Relaxed structures: bilayer Ca3Cu2O4Br2

The layers stand free in vacuum.

One layer alone (2 Br, 3 Ca, 2 Cu and 4 O atoms), relaxed in r2SCAN+rVV10:
11
Lattice="3.8297 0 0 0 3.8297 0 0 0 37.8" pbc="T T F"
Br 0 0 20.235
Ca 1.915 1.915 21.661
Cu 0 0 23.248
O 1.915 0 23.189
O 0 1.915 23.189
Ca 1.915 1.915 24.772
Cu 0 0 26.298
O 1.915 0 26.357
O 0 1.915 26.357
Ca 1.915 1.915 27.885
Br 0 0 29.311
